Relaxed crystal structures

Ca5Ge2N6 (C2/c), relaxed in r2SCAN+rVV10:
{"group": "C2/c", "cell": {"a": 10.125, "b": 5.993, "c": 12.936, "beta": 99.76}, "sites": [["Ca", "4e", 0, 0.1227, 0.25], ["Ca", "8f", 0.0734, 0.2451, 1.0047], ["Ca", "8f", 0.1518, 0.4069, 0.7162], ["Ge", "8f", 0.2203, 0.3744, 0.4205], ["N", "8f", 0.0492, 0.4607, 0.3707], ["N", "8f", 0.1509, 0.0284, 0.6544], ["N", "8f", 0.2267, 0.0487, 0.435]]}

Sm2(CN2)3 (C2/m), relaxed in r2SCAN+rVV10:
{"group": "C2/m", "cell": {"a": 14.524, "b": 3.864, "c": 5.28, "beta": 95.72}, "sites": [["Sm", "4i", 0.1344, 0, 0.5726], ["C", "2a", 0, 0, 0], ["C", "4i", 0.328, 0, 0.9039], ["N", "4i", 0.0122, 0, 0.2326], ["N", "4i", 0.3102, 0, 0.6693], ["N", "4i", 0.3426, 0, 0.1334]]}

Sm2(CN2)3 (R-3c), relaxed in r2SCAN+rVV10:
{"group": "R-3c", "cell": {"a": 6.628, "c": 30.038}, "sites": [["Sm", "12c", 0, 0, 0.3377], ["C", "18e", 0.2865, 0, 0.25], ["N", "36f", 0.2451, 0.9222, 0.2879]]}
